Relaxed structures: ZrNb3Al2C2

Films of ZrNb3Al2C2 with (11-20) faces were cut to different thicknesses. Each has the bulk's composition, and bare surfaces. The in-plane lattice was held at the bulk's, and all atoms relaxed.

ZrNb3Al2C2 (P3m1), relaxed in r2SCAN+rVV10:
{"group": "P3m1", "cell": {"a": 3.144, "c": 14.114}, "sites": [["Al", "1a", 0, 0, 0.3386], ["Al", "1b", "1/3", "2/3", 0.8285], ["C", "1c", "2/3", "1/3", 0.0946], ["C", "1c", "2/3", "1/3", 0.5834], ["Nb", "1a", 0, 0, 0.6699], ["Nb", "1b", "1/3", "2/3", 0.1808], ["Nb", "1b", "1/3", "2/3", 0.4963], ["Zr", "1a", 0, 0, 0.9986]]}

The (11-20) surface of ZrNb3Al2C2 (P3m1), 4.7 Å film, relaxed in r2SCAN:
24
Lattice="14.1346 0 0 0 5.4563 0 0 0 16.1297" pbc="T T F"
Zr 13.965 2.758 6.396
C 12.833 4.599 6.548
Nb 6.992 0.827 6.582
Nb 11.679 0.821 6.627
Nb 4.778 2.785 6.599
C 5.87 4.549 6.567
Al 2.437 1.193 6.664
Al 9.365 2.491 6.689
Zr 0.103 0.027 8.065
C 5.89 1.784 8.065
C 12.883 1.86 8.065
Al 2.376 3.603 8.065
Nb 7.129 3.628 8.065
Nb 11.63 3.678 8.065
Nb 4.608 5.436 8.065
Al 9.333 5.412 8.065
Al 9.365 2.491 9.441
Nb 6.992 0.827 9.547
Nb 11.679 0.821 9.502
Al 2.437 1.193 9.466
Nb 4.778 2.785 9.53
C 5.87 4.549 9.563
C 12.833 4.599 9.582
Zr 13.965 2.758 9.734

The (11-20) surface of ZrNb3Al2C2 (P3m1), 4.7 Å film, relaxed in PBEsol:
24
Lattice="14.0425 0 0 0 5.4262 0 0 0 16.1297" pbc="T T F"
Zr 13.899 2.757 6.427
Nb 6.97 0.805 6.606
Nb 4.721 2.774 6.631
C 5.825 4.523 6.57
C 12.757 4.578 6.552
Nb 11.584 0.812 6.67
Al 2.419 1.154 6.668
Al 9.305 2.518 6.691
Zr 0.092 0.034 8.065
C 5.858 1.769 8.065
C 12.806 1.851 8.065
Al 2.353 3.598 8.065
Nb 7.067 3.602 8.065
Nb 11.57 3.646 8.065
Nb 4.584 5.413 8.065
Al 9.264 5.36 8.065
Al 9.305 2.518 9.438
Nb 6.97 0.805 9.524
Nb 11.584 0.812 9.46
Al 2.419 1.154 9.462
Nb 4.721 2.774 9.498
C 5.825 4.523 9.559
C 12.757 4.578 9.578
Zr 13.899 2.757 9.703

The (11-20) surface of ZrNb3Al2C2 (P3m1), 4.7 Å film, relaxed in r2SCAN+rVV10:
24
Lattice="14.1138 0 0 0 5.4447 0 0 0 16.1297" pbc="T T F"
Zr 13.948 2.748 6.391
C 12.813 4.587 6.549
Nb 6.984 0.829 6.583
Nb 11.66 0.821 6.624
Nb 4.767 2.781 6.595
C 5.864 4.54 6.566
Al 2.433 1.179 6.661
Al 9.351 2.496 6.686
Zr 0.103 0.024 8.065
C 5.877 1.786 8.065
C 12.864 1.855 8.065
Al 2.371 3.589 8.065
Nb 7.12 3.621 8.065
Nb 11.613 3.667 8.065
Nb 4.6 5.426 8.065
Al 9.322 5.406 8.065
Al 9.351 2.496 9.444
Nb 6.984 0.829 9.546
Nb 11.66 0.821 9.506
Al 2.433 1.179 9.469
Nb 4.767 2.781 9.535
C 5.864 4.54 9.564
C 12.813 4.587 9.581
Zr 13.948 2.748 9.739

The (11-20) surface of ZrNb3Al2C2 (P3m1), 6.3 Å film, relaxed in r2SCAN:
32
Lattice="14.1346 0 0 0 5.4563 0 0 0 17.6946" pbc="T T F"
Zr 13.969 2.774 6.33
Nb 6.968 0.833 6.546
Nb 4.805 2.792 6.522
C 12.802 4.57 6.543
Nb 11.676 0.794 6.573
C 5.872 4.551 6.613
Al 2.42 1.27 7.015
Al 9.358 2.403 7.031
Al 2.41 3.791 7.787
Al 9.351 5.289 7.843
C 12.867 1.842 7.999
Zr 0.048 0.009 8.072
Nb 4.637 0.003 8.123
C 5.869 1.815 8.053
Nb 7.111 3.626 8.13
Nb 11.651 3.651 8.107
Nb 7.111 0.898 9.565
Nb 11.651 0.923 9.588
Zr 0.048 2.738 9.623
Nb 4.637 2.732 9.572
C 5.869 4.543 9.642
C 12.867 4.57 9.695
Al 2.41 1.063 9.907
Al 9.351 2.561 9.851
Al 2.42 3.998 10.679
Al 9.358 5.131 10.664
C 5.872 1.822 11.082
Nb 11.676 3.522 11.122
Nb 6.968 3.561 11.149
Nb 4.805 0.064 11.173
C 12.802 1.842 11.152
Zr 13.969 0.046 11.364

The (11-20) surface of ZrNb3Al2C2 (P3m1), 6.3 Å film, relaxed in PBEsol:
32
Lattice="14.0425 0 0 0 5.4262 0 0 0 17.6946" pbc="T T F"
Zr 13.879 2.752 6.36
Nb 4.764 2.78 6.548
C 12.718 4.542 6.548
Nb 6.953 0.817 6.573
Nb 11.583 0.79 6.601
C 5.831 4.526 6.61
Al 2.404 1.237 6.992
Al 9.297 2.432 6.955
Al 2.394 3.757 7.799
Al 9.29 5.296 7.889
C 12.773 1.828 8.012
Zr 0.039 0.006 8.08
Nb 4.619 0.005 8.125
C 5.842 1.798 8.056
Nb 7.061 3.6 8.12
Nb 11.575 3.626 8.105
Nb 7.061 0.887 9.575
Nb 11.575 0.913 9.589
Zr 0.039 2.719 9.615
Nb 4.619 2.718 9.57
C 5.842 4.511 9.638
C 12.773 4.541 9.683
Al 9.29 2.583 9.805
Al 2.394 1.044 9.896
Al 2.404 3.95 10.703
Al 9.297 5.145 10.74
Nb 4.764 0.067 11.147
C 5.831 1.813 11.085
C 12.718 1.829 11.147
Nb 6.953 3.53 11.121
Nb 11.583 3.503 11.094
Zr 13.879 0.039 11.335

The (11-20) surface of ZrNb3Al2C2 (P3m1), 6.3 Å film, relaxed in r2SCAN+rVV10:
32
Lattice="14.1138 0 0 0 5.4447 0 0 0 17.6946" pbc="T T F"
Zr 13.951 2.767 6.33
Nb 6.964 0.831 6.547
Nb 4.795 2.785 6.522
C 12.784 4.56 6.544
Nb 11.655 0.793 6.573
C 5.863 4.541 6.612
Al 2.416 1.259 7.005
Al 9.345 2.409 7.016
Al 2.406 3.775 7.795
Al 9.337 5.288 7.855
C 12.847 1.837 7.999
Zr 0.049 0.008 8.074
Nb 4.629 0.004 8.122
C 5.861 1.81 8.053
Nb 7.101 3.618 8.127
Nb 11.632 3.643 8.106
Nb 7.101 0.896 9.567
Nb 11.632 0.92 9.588
Zr 0.049 2.73 9.621
Nb 4.629 2.726 9.573
C 5.861 4.532 9.641
C 12.847 4.559 9.695
Al 9.337 2.566 9.84
Al 2.406 1.053 9.899
Al 2.416 3.981 10.689
Al 9.345 5.131 10.679
C 5.863 1.819 11.083
Nb 11.655 3.516 11.122
Nb 6.964 3.554 11.148
Nb 4.795 0.063 11.172
C 12.784 1.838 11.15
Zr 13.951 0.044 11.365

The (11-20) surface of ZrNb3Al2C2 (P3m1), 7.8 Å film, relaxed in r2SCAN:
40
Lattice="14.1346 0 0 0 5.4563 0 0 0 19.2595" pbc="T T F"
Zr 13.937 2.761 6.317
Nb 4.791 2.817 6.549
C 12.729 4.556 6.483
Nb 7.079 0.816 6.623
Nb 11.591 0.793 6.608
C 5.913 4.551 6.56
Al 9.347 2.503 6.831
Al 2.42 1.269 6.928
Al 2.426 3.784 7.777
Zr 0.014 0.006 7.94
Nb 4.673 0.015 8.029
C 12.86 1.84 8.003
Nb 11.633 3.632 8.049
C 5.864 1.832 8.064
Nb 7.11 3.613 8.077
Al 9.359 5.412 8.117
Al 2.393 0.57 9.63
Nb 7.075 0.908 9.63
Nb 11.692 0.911 9.63
Zr 0.107 2.715 9.63
Nb 4.59 2.732 9.63
Al 9.385 2.72 9.63
C 5.847 4.538 9.63
C 12.887 4.539 9.63
Al 9.359 5.412 11.143
Nb 4.673 0.015 11.231
C 5.864 1.832 11.195
Nb 7.11 3.613 11.182
Nb 11.633 3.632 11.21
Zr 0.014 0.006 11.32
C 12.86 1.84 11.256
Al 2.426 3.784 11.483
Al 2.42 1.269 12.332
Al 9.347 2.503 12.429
Nb 7.079 0.816 12.636
Nb 11.591 0.793 12.652
Nb 4.791 2.817 12.71
C 5.913 4.551 12.7
C 12.729 4.556 12.776
Zr 13.937 2.761 12.942

The (11-20) surface of ZrNb3Al2C2 (P3m1), 7.8 Å film, relaxed in PBEsol:
40
Lattice="14.0425 0 0 0 5.4262 0 0 0 19.2595" pbc="T T F"
Zr 13.858 2.744 6.356
C 12.656 4.535 6.502
Nb 7.049 0.804 6.647
Nb 11.51 0.794 6.634
Nb 4.734 2.812 6.588
C 5.864 4.531 6.571
Al 9.288 2.529 6.806
Al 2.406 1.213 6.875
Al 2.401 3.716 7.869
Zr 0.017 0.003 7.957
Nb 4.641 0.015 8.049
C 12.767 1.823 8.012
C 5.836 1.812 8.061
Nb 7.059 3.595 8.083
Nb 11.56 3.613 8.06
Al 9.3 5.384 8.106
Al 2.381 0.695 9.63
Nb 7.03 0.9 9.63
Nb 11.614 0.903 9.63
Zr 0.07 2.691 9.63
Nb 4.598 2.715 9.63
Al 9.322 2.696 9.63
C 5.818 4.518 9.63
C 12.802 4.518 9.63
Nb 4.641 0.015 11.211
C 5.836 1.812 11.199
C 12.767 1.823 11.247
Nb 7.059 3.595 11.177
Nb 11.56 3.613 11.2
Al 9.3 5.384 11.153
Zr 0.017 0.003 11.303
Al 2.401 3.716 11.391
Al 2.406 1.213 12.384
Al 9.288 2.529 12.454
Nb 7.049 0.804 12.612
Nb 11.51 0.794 12.626
Nb 4.734 2.812 12.672
C 5.864 4.531 12.689
C 12.656 4.535 12.757
Zr 13.858 2.744 12.904

The (11-20) surface of ZrNb3Al2C2 (P3m1), 7.8 Å film, relaxed in r2SCAN+rVV10:
40
Lattice="14.1138 0 0 0 5.4447 0 0 0 19.2595" pbc="T T F"
Zr 13.92 2.754 6.318
Nb 4.785 2.807 6.546
C 12.712 4.547 6.488
Nb 7.066 0.818 6.621
Nb 11.573 0.794 6.607
C 5.903 4.542 6.564
Al 9.333 2.507 6.827
Al 2.416 1.256 6.913
Al 2.422 3.763 7.802
Zr 0.018 0.004 7.943
Nb 4.663 0.015 8.032
C 12.841 1.835 8.004
C 5.855 1.828 8.066
Nb 7.1 3.606 8.08
Nb 11.615 3.624 8.052
Al 9.345 5.403 8.118
Al 2.39 0.595 9.63
Nb 7.067 0.906 9.63
Nb 11.672 0.909 9.63
Zr 0.107 2.707 9.63
Nb 4.582 2.725 9.63
Al 9.371 2.712 9.63
C 5.838 4.529 9.63
C 12.869 4.529 9.63
Al 9.345 5.403 11.141
Nb 4.663 0.015 11.227
C 5.855 1.828 11.193
Nb 7.1 3.606 11.179
Nb 11.615 3.624 11.207
Zr 0.018 0.004 11.316
C 12.841 1.835 11.256
Al 2.422 3.763 11.458
Al 2.416 1.256 12.347
Al 9.333 2.507 12.433
Nb 7.066 0.818 12.639
Nb 11.573 0.794 12.652
Nb 4.785 2.807 12.713
C 5.903 4.542 12.696
C 12.712 4.547 12.772
Zr 13.92 2.754 12.942
